Relaxed structures: Pnma Mg2SiO4(100) on Fd-3m MgAl2O4(111)

2 cells of Mg2SiO4(100) on 2 of MgAl2O4(111), with [010] along [1-10]; the film is strained by +4.2% and −4.0% in the plane and +0.4% along its normal. The learned potential PET-MAD placed the film on the substrate, for up to three pairs of terminations. DFT then relaxed up to 6 Å on each side of the interface, with the rest of the substrate held and the rest of the film rigid, and the same atoms of each slab alone.

The strained slab of Pnma Mg2SiO4(100) alone (32 Mg, 64 O and 16 Si atoms), relaxed in r2SCAN+rVV10:
112
Lattice="-2.8502 4.9368 0 -8.5507 -4.9368 0 0 0 33.6" pbc="T T F"
Mg -9.943 0.839 7.266
Mg -5.668 3.307 7.265
O -7.022 -2.269 7.49
O -8.323 -0.014 7.491
O -2.746 0.2 7.49
O -4.048 2.455 7.491
Si -8.266 -1.484 8.187
Si -3.991 0.984 8.187
O -9.656 -2.287 8.304
O -5.38 0.182 8.304
O -11.033 0.209 8.677
O -6.758 2.678 8.677
Mg -5.764 -1.641 9.138
Mg -7.151 0.761 9.138
Mg -1.489 0.827 9.138
Mg -2.876 3.229 9.138
O -7.626 -1.115 9.688
O -3.35 1.353 9.688
O -8.956 1.408 10.073
O -4.68 3.877 10.073
Si -10.36 0.598 10.176
Si -6.084 3.066 10.176
O -8.793 -3.606 10.862
O -4.518 -1.138 10.862
O -10.366 -0.88 10.861
O -6.091 1.588 10.862
Mg -8.606 -1.681 11.441
Mg -4.33 0.787 11.441
Mg -7.919 2.003 11.978
Mg -3.644 4.472 11.978
O -6.806 -2.118 12.602
O -8.073 0.091 12.6
O -2.531 0.35 12.602
O -3.798 2.559 12.6
O -9.661 -2.285 13.338
Si -6.789 -0.638 13.314
O -5.386 0.184 13.338
Si -2.514 1.831 13.314
O -8.4 -4.849 13.714
O -4.125 -2.381 13.714
Mg -7.908 -2.927 14.262
Mg -9.334 -0.459 14.262
Mg -3.633 -0.459 14.262
Mg -5.059 2.009 14.262
O -7.417 -1.004 14.808
O -3.142 1.464 14.808
O -9.007 1.369 15.185
Si -7.604 2.19 15.208
O -4.732 3.837 15.185
Si -3.329 4.658 15.208
O -9.01 -3.735 15.92
O -4.735 -1.266 15.92
O -10.595 -1.008 15.922
O -6.32 1.46 15.922
Mg -6.471 -0.451 16.546
Mg -2.195 2.017 16.546
Mg -10.034 0.782 17.055
Mg -5.759 3.251 17.055
O -7.035 -2.243 17.679
O -8.299 -0.033 17.68
O -2.76 0.225 17.679
O -4.023 2.435 17.68
O -9.723 -2.334 18.416
Si -8.319 -1.513 18.393
O -5.447 0.135 18.416
Si -4.044 0.955 18.393
O -10.983 0.23 18.793
O -6.708 2.698 18.793
Mg -5.774 -1.694 19.339
Mg -7.199 0.775 19.34
Mg -1.499 0.774 19.339
Mg -2.924 3.244 19.34
O -7.69 -1.147 19.886
O -3.414 1.321 19.886
O -6.101 -3.52 20.263
O -1.825 -1.052 20.263
Si -10.355 0.597 20.286
Si -6.08 3.065 20.286
O -8.787 -3.611 21.001
O -4.512 -1.143 21.001
O -10.373 -0.883 20.999
O -6.097 1.585 20.999
Mg -8.636 -1.699 21.627
Mg -4.361 0.769 21.627
Mg -7.896 2.021 22.165
Mg -3.62 4.489 22.165
O -6.803 -2.111 22.731
O -8.08 0.095 22.728
O -2.528 0.357 22.731
O -3.804 2.563 22.728
Si -6.796 -0.634 23.418
Si -2.521 1.834 23.418
O -9.669 -2.292 23.522
O -5.394 0.176 23.522
O -11.195 0.116 23.909
O -6.92 2.584 23.909
Mg -7.868 -2.942 24.461
Mg -3.592 -0.474 24.461
Mg -9.331 -0.41 24.462
Mg -5.056 2.059 24.462
O -7.473 -1.023 24.915
O -3.197 1.445 24.915
O -8.947 1.416 25.288
O -4.671 3.884 25.288
Si -4.71 -2.719 25.413
Si -0.434 -0.251 25.413
O -9.042 -3.716 26.104
O -4.766 -1.248 26.104
O -10.592 -1.035 26.109
O -6.317 1.433 26.109
Mg -6.388 -0.397 26.336
Mg -2.113 2.072 26.336
